Relaxed crystal structures

Cu8SnS6 (Pmn21), relaxed in r2SCAN:
{"group": "Pmn2_1", "cell": {"a": 7.262, "b": 7.444, "c": 10.242}, "sites": [["Sn", "2a", 0, 0.2899, 0.5], ["S", "2a", 0, 0.5926, 0.5845], ["S", "2a", 0, 1.0364, 0.6414], ["S", "4b", 0.2657, 0.2641, 0.361], ["S", "2a", 0, 0.2712, -0.0258], ["S", "2a", 0, 0.8029, 0.2479], ["Cu", "2a", 0, 0.0313, 0.1037], ["Cu", "2a", 0, 0.561, -0.0744], ["Cu", "4b", 0.2525, 0.9871, 0.2676], ["Cu", "4b", 0.1831, 0.3176, 0.1544], ["Cu", "4b", 0.1796, 0.7516, 0.432]]}

Cu8SnS6 (Pmn21), no spin, relaxed in r2SCAN:
{"group": "Pmn2_1", "cell": {"a": 7.517, "b": 7.554, "c": 9.828}, "sites": [["Sn", "2a", 0, 0.2535, 0.5], ["S", "2a", 0, 0.524, 0.6218], ["S", "2a", 0, 0.9754, 0.6247], ["S", "4b", 0.2663, 0.2437, 0.3658], ["S", "2a", 0, 0.2526, 0.0031], ["S", "2a", 0, 0.6739, 0.2407], ["Cu", "2a", 0, 0.7933, 0.4454], ["Cu", "2a", 0, 0.7629, 0.0234], ["Cu", "4b", 0.3356, 0.9635, 0.4151], ["Cu", "4b", 0.2407, 0.5065, 0.2283], ["Cu", "4b", 0.2294, 1.17, 0.1379]]}

Cu2S (I4132), relaxed in r2SCAN:
{"group": "I4_132", "cell": {"a": 8.764}, "sites": [["Cu", "8a", 0.125, 0.125, 0.125], ["Cu", "24f", 0.3747, 0, 0.25], ["S", "16e", 0.2669, 0.2669, 0.2669]]}

Cu2S (P3121), no spin, relaxed in r2SCAN:
{"group": "P3_121", "cell": {"a": 6.139, "c": 7.959}, "sites": [["S", "3a", 0.6242, 0, "1/3"], ["S", "3b", 0.6453, 0, "5/6"], ["Cu", "6c", 0.2615, 0.9389, 0.492], ["Cu", "6c", 0.4223, 0.2103, 0.7514]]}

Cu2S (P21), relaxed in r2SCAN:
{"group": "P2_1", "cell": {"a": 7.795, "b": 11.896, "c": 7.925, "beta": 103.65}, "sites": [["Cu", "2a", 0.0037, 0, 0.4604], ["Cu", "2a", 0.0406, 0.5395, 0.2274], ["Cu", "2a", 0.0623, 0.3803, 0.9978], ["Cu", "2a", 0.1028, 0.7883, 0.4917], ["Cu", "2a", 0.1689, 0.5484, 0.849], ["Cu", "2a", 0.213, 0.3464, 0.6918], ["Cu", "2a", 0.2213, 0.1178, 0.0028], ["Cu", "2a", 0.2354, 0.2541, 0.2746], ["Cu", "2a", 0.2444, 0.9464, 0.228], ["Cu", "2a", 0.2574, 0.712, 0.247], ["Cu", "2a", 0.2717, 0.7602, 0.8148], ["Cu", "2a", 0.4194, 0.5122, 0.6362], ["Cu", "2a", 0.4349, 0.7719, 0.5541], ["Cu", "2a", 0.447, 0.6276, 0.0501], ["Cu", "2a", 0.4487, 0.5173, 0.319], ["Cu", "2a", 0.473, 0.8435, 0.1039], ["S", "2a", 0.0088, 0.6717, 0.6773], ["S", "2a", 0.0327, 0.2263, 0.8068], ["S", "2a", 0.1987, 0.9248, 0.9455], ["S", "2a", 0.2197, 0.4284, 0.4256], ["S", "2a", 0.2889, 0.9395, 0.5095], ["S", "2a", 0.3446, 0.4378, 0.0338], ["S", "2a", 0.4507, 0.2094, 0.6826], ["S", "2a", 0.472, 0.1627, 0.2076]]}

Cu2S (P6322), relaxed in r2SCAN:
{"group": "P6_322", "cell": {"a": 6.783, "c": 7.145}, "sites": [["Cu", "2a", 0, 0, 0], ["Cu", "4f", "1/3", "2/3", 0.0547], ["Cu", "6h", 0.5333, 0.0666, 0.25], ["S", "6g", 0.6751, 0, 0]]}
